Relaxed structures: P-3m1 La2O2Se(0001) on R-3m RbTmO2(0001)

3 cells of La2O2Se(0001) on 4 of RbTmO2(0001), with [01-10] along [1-210]; the film is strained by −3.5% and −3.5% in the plane and +2.9% along its normal. The learned potential PET-MAD placed the film on the substrate, for up to three pairs of terminations. DFT then relaxed up to 6 Å on each side of the interface, with the rest of the substrate held and the rest of the film rigid, and the same atoms of each slab alone.

The interface (18 La, 42 O, 12 Rb, 9 Se and 12 Tm atoms), relaxed in r2SCAN+rVV10:
93
Lattice="-6.8065 0 0 3.4033 -5.8946 0 0 0 56" pbc="T T F"
Rb -1.828 -3.022 6.897
Rb -3.53 -0.075 6.897
O -0.064 -3.964 8.746
O -1.765 -1.016 8.746
O -3.363 -3.903 8.851
O -5.065 -0.956 8.851
Tm 1.707 -4.907 9.857
Tm 0.005 -1.96 9.857
Tm -1.715 -4.917 10.005
Tm -3.417 -1.97 10.005
O 0.022 -5.878 11.149
O 1.664 -2.966 11.096
O -1.68 -2.93 11.149
O -0.038 -0.019 11.096
Rb -3.403 -3.93 13.201
Rb 0 -3.93 13.201
Rb -5.105 -0.982 13.201
Rb -1.702 -0.982 13.201
O -1.702 -4.912 15.308
O 1.702 -4.912 15.308
O -3.403 -1.965 15.308
O 0 -1.965 15.308
Tm -1.702 -2.947 16.431
Tm 1.702 -2.947 16.431
Tm -3.403 0 16.431
Tm 0 0 16.431
O -3.403 -3.93 17.554
O 0 -3.93 17.554
O -5.105 -0.982 17.554
O -1.702 -0.982 17.554
Rb -1.702 -4.912 19.661
Rb 1.702 -4.912 19.661
Rb -3.403 -1.965 19.661
Rb 0 -1.965 19.661
O -1.725 -2.966 21.739
O -3.427 -0.019 21.74
O -3.37 -5.881 21.79
O -5.072 -2.933 21.79
Tm 0.013 -3.928 22.823
Tm -1.688 -0.981 22.824
Tm -3.416 -3.944 22.959
Tm -5.119 -0.995 22.962
O 1.659 -4.943 23.942
O -0.044 -1.996 23.946
O -1.64 -4.884 24.04
O -3.34 -1.934 24.049
Rb 0.128 -5.836 25.835
Rb -1.584 -2.902 25.84
O -2.412 -1.404 28.82
O -2.393 -5.315 28.865
O 0.965 -3.378 28.864
La -0.146 -5.331 29.532
La -3.557 -3.368 29.452
La -0.139 -1.395 29.452
Se 2.136 -5.334 31.581
Se -1.287 -3.353 31.579
Se -4.687 -1.414 31.581
La -2.413 -5.332 33.698
La 0.989 -3.369 33.698
La -2.413 -1.403 33.698
O -0.144 -5.333 34.361
O -3.548 -3.368 34.361
O -0.144 -1.403 34.361
O -2.414 -5.333 36.168
O 0.989 -3.368 36.168
O -2.414 -1.403 36.168
La -0.144 -5.332 36.833
La -3.548 -3.368 36.833
La -0.144 -1.403 36.833
Se 2.127 -5.333 38.945
Se -1.277 -3.368 38.945
Se -4.68 -1.403 38.945
La -2.412 -5.333 41.059
La 0.991 -3.368 41.059
La -2.412 -1.403 41.059
O -0.144 -5.333 41.723
O -3.548 -3.368 41.723
O -0.144 -1.403 41.723
O -2.414 -5.333 43.529
O 0.989 -3.368 43.529
O -2.414 -1.403 43.529
La -0.144 -5.332 44.195
La -3.548 -3.368 44.195
La -0.144 -1.403 44.195
Se 2.129 -5.329 46.317
Se -1.275 -3.364 46.317
Se -4.678 -1.399 46.317
La -2.414 -5.332 48.442
La 0.99 -3.368 48.442
La -2.414 -1.403 48.442
O -0.145 -5.332 49.045
O -3.548 -3.367 49.045
O -0.145 -1.402 49.045

The strained slab of P-3m1 La2O2Se(0001) alone (18 La, 18 O and 9 Se atoms), relaxed in r2SCAN+rVV10:
45
Lattice="-6.8065 0 0 3.4033 -5.8946 0 0 0 33.6" pbc="T T F"
O -2.407 -5.342 6.716
O 0.996 -3.376 6.715
O -2.408 -1.412 6.716
La -0.139 -5.34 7.333
La -3.542 -3.375 7.333
La -0.139 -1.41 7.334
Se 2.13 -5.34 9.438
Se -1.273 -3.375 9.438
Se -4.676 -1.41 9.438
La -2.408 -5.339 11.545
La 0.995 -3.374 11.546
La -2.408 -1.409 11.546
O -0.138 -5.339 12.216
O -3.541 -3.374 12.216
O -0.138 -1.409 12.216
O -2.408 -5.339 14.023
O 0.995 -3.374 14.023
O -2.408 -1.409 14.023
La -0.138 -5.338 14.688
La -3.541 -3.373 14.688
La -0.138 -1.409 14.688
Se 2.133 -5.339 16.8
Se -1.27 -3.374 16.8
Se -4.674 -1.409 16.8
La -2.406 -5.339 18.913
La 0.997 -3.374 18.913
La -2.406 -1.409 18.913
O -0.138 -5.339 19.578
O -3.541 -3.374 19.578
O -0.138 -1.409 19.578
O -2.408 -5.339 21.384
O 0.995 -3.374 21.384
O -2.408 -1.409 21.384
La -0.138 -5.338 22.05
La -3.541 -3.373 22.05
La -0.138 -1.409 22.05
Se 2.135 -5.335 24.172
Se -1.268 -3.37 24.172
Se -4.672 -1.405 24.172
La -2.407 -5.338 26.297
La 0.996 -3.374 26.297
La -2.407 -1.409 26.297
O -0.139 -5.338 26.899
O -3.542 -3.373 26.899
O -0.139 -1.408 26.899
